Relaxed structures from a DFT study of these cases:
- HfCl4 adsorbed on a full inhibitor layer of ethanol (bound by EtOH + OH* → C2H5O* + H2O; 5.9 per nm²) on amorphous HfO2 with 6.7 OH per nm²
- the reaction [C2H5O]* + HfCl4 → Cl* + [C2H5O]HfCl3 at a full inhibitor layer of ethanol (bound by EtOH + OH* → C2H5O* + H2O; 5.9 per nm²) on amorphous HfO2 with 6.7 OH per nm²
- the reaction O-H* + HfCl4 → O-HfCl3* + HCl at a full inhibitor layer of ethanol (bound by EtOH + OH* → C2H5O* + H2O; 5.9 per nm²) on amorphous HfO2 with 6.7 OH per nm²
- HfCl4 adsorbed on a full inhibitor layer of ethanol (bound by EtOH + OH* → C2H5O* + H2O; 5.9 per nm²), less one molecule per cell, on amorphous HfO2 with 6.7 OH per nm²
- the reaction HfCl4 → HfCl3* + Cl* at a full inhibitor layer of ethanol (bound by EtOH + OH* → C2H5O* + H2O; 5.9 per nm²), less one molecule per cell, on amorphous HfO2 with 6.7 OH per nm²
- the reaction [C2H5O]* + HfCl4 → Cl* + [C2H5O]HfCl3 at a full inhibitor layer of ethanol (bound by EtOH + OH* → C2H5O* + H2O; 5.9 per nm²), less one molecule per cell, on amorphous HfO2 with 6.7 OH per nm²
- the reaction O-H* + HfCl4 → O-HfCl3* + HCl at a full inhibitor layer of ethanol (bound by EtOH + OH* → C2H5O* + H2O; 5.9 per nm²), less one molecule per cell, on amorphous HfO2 with 6.7 OH per nm²

They can include metastable forms and reference structures, such as a clean host or a free molecule. Learned potentials proposed many of the starting structures, and made any amorphous part.

A slab (C14Cl4H42Hf29O63), relaxed in r2SCAN+rVV10 with the first 49 atoms held:
152
Lattice="11.0452 0 0 -0.3012 10.8186 0 0 0 30" pbc="T T F"
H 3.936 6.808 6
O 4.147 7.473 6.655
H 0.503 1.544 7.021
H 2.618 3.776 7.005
O 1.034 0.885 7.479
O 1.971 3.436 7.627
H 6.892 8.544 7.691
O 1.544 9.102 7.87
O 9.528 8.735 8.066
Hf 3.057 7.979 8.209
H 4.377 10.627 8.22
O 2.018 6.307 8.3
O 4.565 9.685 8.312
O 6.901 8.257 8.61
Hf -0.088 9.996 8.559
O 10.165 4.413 8.75
Hf 2.333 1.742 8.914
O 4.261 1.958 8.916
Hf 1.026 4.792 8.981
H 6.879 6.044 8.958
O 9.872 0.572 9.287
O 6.962 5.309 9.578
O 7.571 2.533 9.751
Hf 8.725 8.243 9.782
O 1.72 0.124 9.932
Hf 5.617 9.168 10.042
O 1.548 3.061 10.13
Hf 8.717 4.309 10.109
O 3.958 7.954 10.117
Hf 5.618 2.347 10.356
O 9.403 6.454 10.389
O 10.53 9.066 10.431
O 5.564 0.263 10.567
Hf 8.797 1.012 10.78
O 7.66 9.826 10.836
O 0.983 5.385 10.872
O 5.046 4.194 10.951
O 6.887 7.56 10.973
O 9.74 2.813 11.216
Hf 6.206 5.764 11.69
O 1.466 8.172 11.661
Hf 0.733 10.249 11.7
Hf -0.152 6.857 11.828
Hf 0.517 3.438 11.92
O 7.726 4.499 11.956
O 4.279 2.079 12.061
O 6.846 1.814 12.203
Hf 3.387 7.977 12.179
O 5.192 9.052 12.168
O 9.967 0.19 12.26
O 1.002 1.496 12.349
O 4.171 6.125 12.348
O 10.273 5.041 12.575
O 2.795 10.205 12.58
Hf 5.182 0.311 12.665
Hf 4.027 3.951 12.794
O 9.398 8.118 12.793
Hf 7.375 8.668 12.767
O 2.065 4.016 13.173
O 6.785 6.846 13.498
O 6.718 10.448 13.485
Hf 7.458 3.153 13.576
O 5.784 4.323 13.577
O 0.445 9.92 13.73
O 0.372 6.876 13.892
Hf 10.776 1.076 13.986
O -0.076 3.162 14.193
O 3.004 8.114 14.239
O 8.841 1.765 14.32
O 4.495 0.04 14.591
Hf 10.213 5.154 14.551
Hf 10.135 8.612 14.742
O 8.256 4.73 14.806
Hf 2.261 10.101 14.759
O 6.419 1.88 14.851
O 3.845 2.803 14.892
H 5.663 4.919 14.897
O 7.921 8.739 14.901
Hf 7.893 0.176 15.144
O 1.529 1.248 15.081
Hf 1.866 3.336 15.127
O 3.227 5.241 15.173
Hf 1.888 6.815 15.33
Hf 7.433 6.648 15.442
O 9.603 10.53 15.367
O 9.473 6.837 15.581
O 0.755 5.046 15.757
O 5.77 5.339 15.825
O 0.971 8.615 15.842
Hf 4.861 1.478 15.986
O 3.317 0.025 16.718
O 6.721 0.446 16.827
Hf 4.133 4.955 16.94
Cl 5.769 8.122 16.89
H 7.875 4.028 16.981
O 2.505 3.517 17.232
O 2.772 6.57 17.251
H 9.429 0.627 17.55
H 0.503 3.125 17.524
O 5.108 3.082 17.46
H 1.213 10.23 17.491
H 10.076 5.096 17.587
O 7.557 5.979 17.558
C 2.305 0.127 17.739
H 1.854 1.118 17.676
H 2.488 8.524 17.741
C 7.999 4.643 17.875
C 1.323 3.641 18.047
H 7.346 9.85 18.011
C 7.384 0.084 18.051
H 8.43 1.976 18.128
H 1.041 4.692 18.084
C 8.64 0.913 18.255
H 0.387 7.288 18.274
C 2.527 7.569 18.257
H 4.869 1.234 18.378
C 9.424 4.673 18.352
C 4.881 2.312 18.644
H 9.752 3.658 18.582
H 7.34 4.237 18.641
O 4.951 5.807 18.813
H 6.686 0.193 18.878
H 3.382 7.598 18.928
H 3.874 2.518 19.01
C 1.223 7.316 18.976
Hf 6.698 7.041 19.097
H 3.25 9.861 19.15
C 2.504 10.653 19.148
Cl 8.8 8.248 19.185
H 9.036 0.744 19.259
H 3.037 5.22 19.278
H 9.524 5.279 19.254
H 6.902 2.213 19.416
H 1.515 1.989 19.464
C 1.409 3.07 19.45
H 1.234 6.38 19.541
H 3.247 0.694 19.645
C 5.904 2.481 19.745
H 1.021 8.121 19.684
C 4.004 5.311 19.791
H 1.663 10.329 19.766
H 0.479 3.319 19.967
H 2.22 3.5 20.034
H 5.95 3.5 20.123
H 4.315 4.309 20.082
Cl 5.518 8.803 20.239
H 5.635 1.821 20.575
H 3.373 7.102 20.876
Cl 7.264 5.707 20.987
C 3.78 6.112 21.057
H 4.696 6.211 21.634
H 3.059 5.551 21.659

A slab (C12ClH37Hf28O62), relaxed in r2SCAN+rVV10 with the first 49 atoms held:
140
Lattice="11.0452 0 0 -0.3012 10.8186 0 0 0 30" pbc="T T F"
H 3.936 6.808 6
O 4.147 7.473 6.655
H 0.503 1.544 7.021
H 2.618 3.776 7.005
O 1.034 0.885 7.479
O 1.971 3.436 7.627
H 6.892 8.544 7.691
O 1.544 9.102 7.87
O 9.528 8.735 8.066
Hf 3.057 7.979 8.209
H 4.377 10.627 8.22
O 2.018 6.307 8.3
O 4.565 9.685 8.312
O 6.901 8.257 8.61
Hf -0.088 9.996 8.559
O 10.165 4.413 8.75
Hf 2.333 1.742 8.914
O 4.261 1.958 8.916
Hf 1.026 4.792 8.981
H 6.879 6.044 8.958
O 9.872 0.572 9.287
O 6.962 5.309 9.578
O 7.571 2.533 9.751
Hf 8.725 8.243 9.782
O 1.72 0.124 9.932
Hf 5.617 9.168 10.042
O 1.548 3.061 10.13
Hf 8.717 4.309 10.109
O 3.958 7.954 10.117
Hf 5.618 2.347 10.356
O 9.403 6.454 10.389
O 10.53 9.066 10.431
O 5.564 0.263 10.567
Hf 8.797 1.012 10.78
O 7.66 9.826 10.836
O 0.983 5.385 10.872
O 5.046 4.194 10.951
O 6.887 7.56 10.973
O 9.74 2.813 11.216
Hf 6.206 5.764 11.69
O 1.466 8.172 11.661
Hf 0.733 10.249 11.7
Hf -0.152 6.857 11.828
Hf 0.517 3.438 11.92
O 7.726 4.499 11.956
O 4.279 2.079 12.061
O 6.846 1.814 12.203
Hf 3.387 7.977 12.179
O 5.192 9.052 12.168
O 9.958 0.188 12.267
O 0.995 1.491 12.356
O 4.179 6.125 12.354
O 10.271 5.038 12.572
O 2.783 10.197 12.561
Hf 5.169 0.304 12.65
Hf 4.04 3.957 12.822
O 9.4 8.118 12.814
Hf 7.378 8.676 12.759
O 2.069 4.017 13.149
O 6.781 6.857 13.47
O 6.723 10.453 13.482
Hf 7.453 3.148 13.586
O 5.794 4.325 13.632
O 0.438 9.915 13.73
O 0.411 6.862 13.88
Hf 10.77 1.071 13.994
O -0.064 3.157 14.189
O 3.019 8.113 14.237
O 8.843 1.762 14.335
Hf 10.249 5.146 14.549
O 4.481 0.007 14.558
O 3.839 2.772 14.849
O 8.282 4.723 14.829
Hf 10.159 8.614 14.754
Hf 2.246 10.088 14.758
O 6.464 1.855 14.917
O 7.872 8.718 14.922
H 5.637 5.071 15.002
O 1.524 1.231 15.096
Hf 1.87 3.341 15.11
Hf 7.872 0.159 15.157
O 3.223 5.198 15.157
Hf 1.934 6.787 15.326
Hf 7.51 6.621 15.374
O 9.585 10.515 15.383
O 9.531 6.829 15.555
O 0.762 5.042 15.778
O 0.988 8.619 15.845
Hf 4.827 1.449 15.949
O 5.779 5.519 15.901
O 3.343 0 16.713
O 6.545 0.205 16.775
Hf 4.144 4.89 17.015
H 7.824 2.894 17.155
O 2.469 3.527 17.188
O 2.916 6.657 17.191
O 5.137 2.964 17.406
H 1.889 1.084 17.697
H 6.035 9.19 17.718
C 2.446 0.153 17.818
Cl 7.42 7.101 17.775
H 2.861 8.612 17.763
H 1.415 10.155 17.785
H 0.687 2.758 17.872
H 7.407 4.444 17.901
H 8.423 9.921 17.933
H 0.832 4.511 17.986
C 6.285 10.224 17.965
C 7.458 3.368 18.069
C 1.38 3.576 18.125
C 2.843 7.631 18.235
H 0.699 7.552 18.424
C 6.107 2.82 18.462
C 7.652 10.307 18.606
H 6.184 1.76 18.712
H 5.521 10.596 18.652
H 3.742 7.537 18.848
H 8.196 0.522 18.867
H 8.178 3.184 18.872
O 4.564 5.29 18.866
C 3.186 0.148 19.14
C 1.585 7.453 19.056
H 3.895 0.979 19.195
H 5.724 3.342 19.341
H 3.436 10.037 19.284
H 1.566 6.469 19.529
H 7.689 9.695 19.509
C 1.846 3.443 19.556
H 2.438 2.543 19.707
H 2.456 4.3 19.834
H 1.532 8.21 19.842
H 2.48 0.254 19.967
H 0.979 3.414 20.22
C 4.589 5.559 20.239
H 5.858 7.306 20.174
H 6.729 5.796 20.39
H 3.686 6.115 20.527
C 5.82 6.333 20.664
H 4.551 4.605 20.786
H 5.806 6.479 21.746

A molecule (C2Cl3H5HfO), relaxed in r2SCAN+rVV10:
12
C2Cl3H5HfO
C 0.937 -1.607 0.054
C -0.393 -1.099 -0.451
O -0.532 0.284 -0.185
H 1.76 -1.087 -0.438
H 1.031 -2.674 -0.152
H 1.025 -1.454 1.13
H -0.488 -1.242 -1.53
H -1.225 -1.617 0.035
Hf -0.533 2.092 0.253
Cl -0.437 3.326 -1.715
Cl -2.481 2.563 1.431
Cl 1.336 2.515 1.568

A slab (C12Cl4H38Hf29O63), relaxed in r2SCAN+rVV10 with the first 49 atoms held:
146
Lattice="11.0452 0 0 -0.3012 10.8186 0 0 0 30" pbc="T T F"
H 3.936 6.808 6
O 4.147 7.473 6.655
H 0.503 1.544 7.021
H 2.618 3.776 7.005
O 1.034 0.885 7.479
O 1.971 3.436 7.627
H 6.892 8.544 7.691
O 1.544 9.102 7.87
O 9.528 8.735 8.066
Hf 3.057 7.979 8.209
H 4.377 10.627 8.22
O 2.018 6.307 8.3
O 4.565 9.685 8.312
O 6.901 8.257 8.61
Hf -0.088 9.996 8.559
O 10.165 4.413 8.75
Hf 2.333 1.742 8.914
O 4.261 1.958 8.916
Hf 1.026 4.792 8.981
H 6.879 6.044 8.958
O 9.872 0.572 9.287
O 6.962 5.309 9.578
O 7.571 2.533 9.751
Hf 8.725 8.243 9.782
O 1.72 0.124 9.932
Hf 5.617 9.168 10.042
O 1.548 3.061 10.13
Hf 8.717 4.309 10.109
O 3.958 7.954 10.117
Hf 5.618 2.347 10.356
O 9.403 6.454 10.389
O 10.53 9.066 10.431
O 5.564 0.263 10.567
Hf 8.797 1.012 10.78
O 7.66 9.826 10.836
O 0.983 5.385 10.872
O 5.046 4.194 10.951
O 6.887 7.56 10.973
O 9.74 2.813 11.216
Hf 6.206 5.764 11.69
O 1.466 8.172 11.661
Hf 0.733 10.249 11.7
Hf -0.152 6.857 11.828
Hf 0.517 3.438 11.92
O 7.726 4.499 11.956
O 4.279 2.079 12.061
O 6.846 1.814 12.203
Hf 3.387 7.977 12.179
O 5.192 9.052 12.168
O 9.975 0.181 12.254
O 4.172 6.12 12.347
O 1.004 1.494 12.359
Hf 5.153 0.296 12.635
O 10.279 5.04 12.585
O 2.789 10.192 12.552
Hf 4.037 3.96 12.818
O 9.405 8.109 12.803
Hf 7.375 8.679 12.754
O 2.068 4.004 13.156
O 6.75 6.878 13.46
O 6.709 10.46 13.48
Hf 7.471 3.15 13.587
O 5.796 4.308 13.624
O 0.45 9.913 13.73
O 0.4 6.87 13.898
Hf 10.782 1.071 13.99
O -0.062 3.161 14.208
O 3.018 8.117 14.243
O 8.855 1.75 14.293
O 4.472 0.044 14.543
Hf 10.242 5.15 14.567
Hf 10.156 8.606 14.743
O 8.291 4.709 14.836
Hf 2.245 10.09 14.766
O 3.854 2.789 14.881
O 7.902 8.738 14.878
O 6.532 1.879 15.018
H 5.677 5.02 14.965
Hf 7.882 0.153 15.139
O 1.531 1.233 15.109
Hf 1.87 3.346 15.125
O 3.223 5.211 15.137
Hf 1.932 6.793 15.341
Hf 7.478 6.654 15.388
O 9.6 10.513 15.36
O 9.513 6.838 15.604
O 0.76 5.043 15.8
O 5.797 5.471 15.87
O 0.995 8.626 15.859
Hf 4.843 1.449 15.954
O 6.494 0.024 16.721
O 3.076 10.8 16.708
H 7.834 3.251 17.046
Hf 4.175 4.881 16.979
H 5.986 9.984 17.107
O 2.499 3.524 17.195
O 2.908 6.619 17.212
O 7.151 7.332 17.237
O 5.157 2.952 17.42
H 8.556 8.842 17.412
H 2.965 8.587 17.749
H 2.024 1.067 17.827
C 2.595 0.135 17.892
H 7.245 4.676 17.912
H 1.565 10.137 17.939
H 0.708 2.9 18.001
C 7.449 3.608 18.003
C 7.969 8.142 18.033
H 1.001 4.635 18.084
C 1.478 3.658 18.198
H 9.556 6.708 18.248
C 2.898 7.615 18.239
Cl 9.804 0.752 18.272
C 6.202 2.848 18.404
H 0.762 7.67 18.446
H 6.437 1.784 18.529
O 4.836 5.403 18.726
H 7.338 8.771 18.684
H 8.226 3.479 18.763
H 3.79 7.481 18.85
C 8.92 7.323 18.888
C 3.493 0.14 19.115
H 4.173 0.997 19.093
C 1.643 7.524 19.075
H 3.796 10.05 19.16
H 5.806 3.22 19.355
H 9.563 7.97 19.493
C 2.033 3.489 19.594
H 1.57 6.55 19.565
H 8.362 6.667 19.559
H 5.762 7.028 19.558
H 2.466 2.5 19.738
H 2.806 4.235 19.792
C 5.512 5.986 19.8
H 1.644 8.297 19.848
H 6.47 5.465 19.944
H 2.906 0.204 20.034
H 1.231 3.627 20.324
Hf 9.269 0.685 20.504
Cl 6.824 10.725 20.848
H 3.751 6.437 20.977
C 4.705 5.917 21.084
Cl 9.465 2.807 21.381
H 4.499 4.88 21.354
Cl 10.505 10.146 21.552
H 5.258 6.38 21.904

A slab (C12Cl4H38Hf29O63), relaxed in r2SCAN+rVV10 with the first 49 atoms held:
146
Lattice="11.0452 0 0 -0.3012 10.8186 0 0 0 30" pbc="T T F"
H 3.936 6.808 6
O 4.147 7.473 6.655
H 0.503 1.544 7.021
H 2.618 3.776 7.005
O 1.034 0.885 7.479
O 1.971 3.436 7.627
H 6.892 8.544 7.691
O 1.544 9.102 7.87
O 9.528 8.735 8.066
Hf 3.057 7.979 8.209
H 4.377 10.627 8.22
O 2.018 6.307 8.3
O 4.565 9.685 8.312
O 6.901 8.257 8.61
Hf -0.088 9.996 8.559
O 10.165 4.413 8.75
Hf 2.333 1.742 8.914
O 4.261 1.958 8.916
Hf 1.026 4.792 8.981
H 6.879 6.044 8.958
O 9.872 0.572 9.287
O 6.962 5.309 9.578
O 7.571 2.533 9.751
Hf 8.725 8.243 9.782
O 1.72 0.124 9.932
Hf 5.617 9.168 10.042
O 1.548 3.061 10.13
Hf 8.717 4.309 10.109
O 3.958 7.954 10.117
Hf 5.618 2.347 10.356
O 9.403 6.454 10.389
O 10.53 9.066 10.431
O 5.564 0.263 10.567
Hf 8.797 1.012 10.78
O 7.66 9.826 10.836
O 0.983 5.385 10.872
O 5.046 4.194 10.951
O 6.887 7.56 10.973
O 9.74 2.813 11.216
Hf 6.206 5.764 11.69
O 1.466 8.172 11.661
Hf 0.733 10.249 11.7
Hf -0.152 6.857 11.828
Hf 0.517 3.438 11.92
O 7.726 4.499 11.956
O 4.279 2.079 12.061
O 6.846 1.814 12.203
Hf 3.387 7.977 12.179
O 5.192 9.052 12.168
O 9.973 0.18 12.256
O 1.002 1.494 12.357
O 4.175 6.121 12.351
Hf 5.155 0.296 12.635
O 10.28 5.04 12.586
O 2.788 10.192 12.553
Hf 4.037 3.961 12.816
O 9.404 8.106 12.803
Hf 7.376 8.681 12.754
O 2.069 4.003 13.156
O 6.752 6.879 13.462
O 6.71 10.461 13.482
Hf 7.471 3.15 13.589
O 5.797 4.308 13.622
O 0.449 9.912 13.73
O 0.398 6.872 13.9
Hf 10.782 1.071 13.992
O -0.062 3.16 14.209
O 3.018 8.118 14.242
O 8.855 1.748 14.292
O 4.471 0.048 14.542
Hf 10.241 5.15 14.567
Hf 10.155 8.605 14.742
O 8.292 4.708 14.833
Hf 2.246 10.091 14.763
O 3.855 2.79 14.885
O 7.906 8.74 14.878
O 6.531 1.879 15.017
H 5.681 5.012 14.96
Hf 7.884 0.153 15.142
O 1.536 1.234 15.102
Hf 1.871 3.348 15.124
O 3.224 5.217 15.136
Hf 1.93 6.795 15.342
Hf 7.477 6.654 15.387
O 9.602 10.514 15.363
O 9.511 6.838 15.604
O 0.76 5.043 15.799
O 5.799 5.465 15.866
O 0.995 8.627 15.86
Hf 4.843 1.449 15.957
O 6.492 0.028 16.722
O 3.073 10.803 16.707
Hf 4.176 4.879 16.974
H 7.836 3.239 17.057
H 5.978 9.987 17.104
O 2.498 3.525 17.194
O 2.906 6.619 17.214
O 7.137 7.337 17.232
O 5.155 2.949 17.427
H 8.502 8.881 17.417
H 2.001 1.07 17.803
H 2.963 8.586 17.752
C 2.573 0.138 17.879
H 7.239 4.673 17.903
H 1.546 10.137 17.915
H 0.704 2.923 18.011
C 7.445 3.606 18.009
C 7.93 8.165 18.034
H 1.018 4.657 18.09
C 1.484 3.673 18.202
C 2.895 7.613 18.241
Cl 9.814 0.759 18.296
H 9.558 6.775 18.251
C 6.197 2.849 18.413
H 0.758 7.673 18.447
H 6.431 1.786 18.547
O 4.839 5.403 18.721
H 7.28 8.771 18.686
H 8.218 3.487 18.773
C 8.9 7.368 18.89
H 3.786 7.478 18.854
C 3.447 0.148 19.119
H 4.12 1.01 19.112
C 1.638 7.524 19.076
H 3.754 10.061 19.176
H 5.8 3.23 19.36
H 9.522 8.031 19.5
C 2.05 3.502 19.593
H 1.563 6.55 19.566
H 8.36 6.693 19.556
H 5.767 7.027 19.553
H 2.469 2.507 19.736
H 2.837 4.235 19.776
C 5.519 5.983 19.793
H 1.641 8.297 19.85
H 6.478 5.463 19.933
H 2.836 0.206 20.024
H 1.26 3.658 20.332
Hf 9.315 0.69 20.539
Cl 6.888 10.686 20.881
H 3.758 6.424 20.974
C 4.717 5.911 21.081
Cl 9.447 2.816 21.414
H 4.52 4.872 21.355
Cl 10.569 10.174 21.591
H 5.27 6.382 21.897

A slab (C12H38Hf28O63), relaxed in r2SCAN+rVV10 with the first 49 atoms held:
141
Lattice="11.0452 0 0 -0.3012 10.8186 0 0 0 30" pbc="T T F"
H 3.936 6.808 6
O 4.147 7.473 6.655
H 0.503 1.544 7.021
H 2.618 3.776 7.005
O 1.034 0.885 7.479
O 1.971 3.436 7.627
H 6.892 8.544 7.691
O 1.544 9.102 7.87
O 9.528 8.735 8.066
Hf 3.057 7.979 8.209
H 4.377 10.627 8.22
O 2.018 6.307 8.3
O 4.565 9.685 8.312
O 6.901 8.257 8.61
Hf -0.088 9.996 8.559
O 10.165 4.413 8.75
Hf 2.333 1.742 8.914
O 4.261 1.958 8.916
Hf 1.026 4.792 8.981
H 6.879 6.044 8.958
O 9.872 0.572 9.287
O 6.962 5.309 9.578
O 7.571 2.533 9.751
Hf 8.725 8.243 9.782
O 1.72 0.124 9.932
Hf 5.617 9.168 10.042
O 1.548 3.061 10.13
Hf 8.717 4.309 10.109
O 3.958 7.954 10.117
Hf 5.618 2.347 10.356
O 9.403 6.454 10.389
O 10.53 9.066 10.431
O 5.564 0.263 10.567
Hf 8.797 1.012 10.78
O 7.66 9.826 10.836
O 0.983 5.385 10.872
O 5.046 4.194 10.951
O 6.887 7.56 10.973
O 9.74 2.813 11.216
Hf 6.206 5.764 11.69
O 1.466 8.172 11.661
Hf 0.733 10.249 11.7
Hf -0.152 6.857 11.828
Hf 0.517 3.438 11.92
O 7.726 4.499 11.956
O 4.279 2.079 12.061
O 6.846 1.814 12.203
Hf 3.387 7.977 12.179
O 5.192 9.052 12.168
O 9.967 0.18 12.262
O 0.999 1.491 12.355
O 4.175 6.119 12.353
Hf 5.158 0.298 12.633
O 10.279 5.039 12.585
O 2.784 10.191 12.551
Hf 4.042 3.961 12.823
O 9.405 8.106 12.803
Hf 7.377 8.679 12.753
O 2.072 3.998 13.151
O 6.753 6.879 13.469
O 6.713 10.46 13.473
Hf 7.471 3.151 13.59
O 5.798 4.31 13.637
O 0.445 9.911 13.731
O 0.401 6.872 13.897
Hf 10.781 1.07 13.993
O -0.06 3.16 14.208
O 3.02 8.112 14.238
O 8.856 1.749 14.29
O 4.473 0.033 14.538
Hf 10.241 5.152 14.565
Hf 10.157 8.61 14.745
O 8.292 4.707 14.839
Hf 2.245 10.089 14.76
O 3.856 2.779 14.888
O 7.909 8.746 14.876
O 6.53 1.871 15.007
H 5.691 5.005 15.006
Hf 7.887 0.15 15.132
O 1.54 1.229 15.095
Hf 1.87 3.343 15.119
O 3.216 5.189 15.144
Hf 1.939 6.792 15.338
Hf 7.476 6.658 15.397
O 9.605 10.522 15.385
O 9.509 6.84 15.594
O 0.761 5.048 15.797
O 5.807 5.459 15.911
O 0.999 8.62 15.86
Hf 4.847 1.434 15.951
O 6.497 0.018 16.711
O 3.069 10.795 16.7
Hf 4.163 4.845 16.986
H 7.826 3.199 17.073
H 5.993 9.971 17.087
O 2.476 3.504 17.197
O 2.985 6.651 17.171
O 7.166 7.365 17.239
O 5.165 2.925 17.418
H 8.415 9.006 17.412
H 3.056 8.617 17.702
H 1.964 1.021 17.791
C 2.571 0.114 17.874
H 0.617 2.935 17.884
H 1.576 10.087 17.923
C 7.458 3.531 18.046
H 7.289 4.608 17.992
C 7.948 8.218 18.029
H 0.991 4.646 18.072
H 9.71 6.982 18.071
C 1.415 3.642 18.158
C 3.047 7.645 18.194
C 6.189 2.795 18.421
H 6.402 1.728 18.549
H 0.936 7.682 18.579
H 3.996 7.529 18.723
H 8.228 3.339 18.799
O 4.606 5.237 18.836
C 9.041 7.475 18.779
H 7.299 8.742 18.751
C 3.456 0.169 19.104
H 4.083 1.064 19.092
C 1.866 7.527 19.129
H 3.808 10.113 19.153
H 5.786 3.175 19.364
H 8.61 6.717 19.434
H 9.627 8.168 19.389
C 1.878 3.376 19.571
H 1.836 6.538 19.592
H 2.244 2.36 19.693
H 2.676 4.064 19.844
H 6.205 7.09 19.882
H 1.925 8.276 19.923
H 2.855 0.194 20.017
H 6.88 5.503 20.247
C 4.73 5.556 20.189
H 1.042 3.528 20.259
H 3.919 6.23 20.497
C 6.071 6.194 20.488
H 4.616 4.64 20.787
H 6.142 6.461 21.544

A slab (C12Cl4H38Hf29O63), relaxed in r2SCAN+rVV10 with the first 49 atoms held:
146
Lattice="11.0452 0 0 -0.3012 10.8186 0 0 0 30" pbc="T T F"
H 3.936 6.808 6
O 4.147 7.473 6.655
H 0.503 1.544 7.021
H 2.618 3.776 7.005
O 1.034 0.885 7.479
O 1.971 3.436 7.627
H 6.892 8.544 7.691
O 1.544 9.102 7.87
O 9.528 8.735 8.066
Hf 3.057 7.979 8.209
H 4.377 10.627 8.22
O 2.018 6.307 8.3
O 4.565 9.685 8.312
O 6.901 8.257 8.61
Hf -0.088 9.996 8.559
O 10.165 4.413 8.75
Hf 2.333 1.742 8.914
O 4.261 1.958 8.916
Hf 1.026 4.792 8.981
H 6.879 6.044 8.958
O 9.872 0.572 9.287
O 6.962 5.309 9.578
O 7.571 2.533 9.751
Hf 8.725 8.243 9.782
O 1.72 0.124 9.932
Hf 5.617 9.168 10.042
O 1.548 3.061 10.13
Hf 8.717 4.309 10.109
O 3.958 7.954 10.117
Hf 5.618 2.347 10.356
O 9.403 6.454 10.389
O 10.53 9.066 10.431
O 5.564 0.263 10.567
Hf 8.797 1.012 10.78
O 7.66 9.826 10.836
O 0.983 5.385 10.872
O 5.046 4.194 10.951
O 6.887 7.56 10.973
O 9.74 2.813 11.216
Hf 6.206 5.764 11.69
O 1.466 8.172 11.661
Hf 0.733 10.249 11.7
Hf -0.152 6.857 11.828
Hf 0.517 3.438 11.92
O 7.726 4.499 11.956
O 4.279 2.079 12.061
O 6.846 1.814 12.203
Hf 3.387 7.977 12.179
O 5.192 9.052 12.168
O 9.997 0.183 12.248
O 4.176 6.123 12.347
O 1.017 1.503 12.352
Hf 5.165 0.283 12.637
O 10.272 5.047 12.584
O 2.806 10.196 12.568
Hf 4.012 3.964 12.787
O 9.408 8.117 12.797
Hf 7.368 8.685 12.761
O 2.047 4.054 13.156
O 6.749 6.882 13.457
O 6.683 10.441 13.516
Hf 7.453 3.149 13.592
O 5.777 4.28 13.621
O 0.469 9.926 13.726
O 0.399 6.883 13.897
Hf 10.811 1.085 13.988
O 8.847 1.731 14.234
O -0.062 3.173 14.196
O 3.018 8.122 14.244
O 4.504 0.065 14.565
Hf 10.227 5.156 14.564
Hf 10.165 8.606 14.732
O 3.811 2.841 14.752
O 8.276 4.702 14.83
Hf 2.265 10.097 14.756
H 5.621 5.068 14.945
O 7.934 8.743 14.89
O 1.58 1.266 15.077
Hf 1.834 3.41 15.137
Hf 7.959 0.153 15.164
O 6.528 1.795 15.162
O 3.188 5.239 15.169
Hf 7.488 6.651 15.397
Hf 1.911 6.826 15.359
O 9.661 10.528 15.363
O 9.521 6.836 15.582
O 0.73 5.072 15.821
O 5.754 5.527 15.836
Hf 4.699 1.59 15.883
O 1 8.657 15.854
O 3.407 0.044 16.695
Hf 4.161 5.007 17.014
H 7.664 3.469 17.061
O 7.687 0.117 17.218
Cl 10.097 2.393 17.228
O 2.528 3.582 17.191
O 2.91 6.724 17.222
O 7.254 7.154 17.291
O 5.054 3.035 17.375
H 1.842 1.025 17.609
H 8.81 8.473 17.563
C 2.52 0.191 17.809
H 3.024 8.685 17.791
H 1.597 10.116 17.862
C 7.27 3.738 18.039
H 7.004 4.792 18.008
C 8.163 7.797 18.142
H 0.885 4.321 18.191
H 9.618 6.208 18.196
C 2.908 7.71 18.266
Hf 8.957 0.748 18.435
H 6.315 1.829 18.44
C 6.066 2.895 18.374
C 1.689 3.597 18.363
H 0.771 7.814 18.413
H 1.238 2.612 18.458
O 4.878 5.519 18.73
H 8.051 3.629 18.795
C 9.032 6.807 18.899
H 3.782 7.539 18.892
H 7.607 8.427 18.855
H 3.904 1.297 19.037
C 3.293 0.392 19.091
C 1.629 7.634 19.061
Cl 10.301 10.1 19.157
H 5.643 3.175 19.345
H 3.654 10.365 19.288
H 8.417 6.137 19.498
H 1.514 6.653 19.527
C 2.415 3.918 19.647
H 5.88 7.069 19.607
H 9.719 7.329 19.566
H 2.792 4.937 19.667
H 3.253 3.242 19.82
C 5.557 6.048 19.836
H 2.612 0.499 19.939
H 1.626 8.39 19.85
H 6.468 5.458 19.999
Cl 8.044 1.374 20.533
H 1.71 3.804 20.475
H 3.826 6.633 21.015
C 4.731 6.028 21.11
H 6.319 10.463 21.106
Cl 5.599 9.418 21.348
H 4.438 5.011 21.374
H 5.324 6.434 21.931
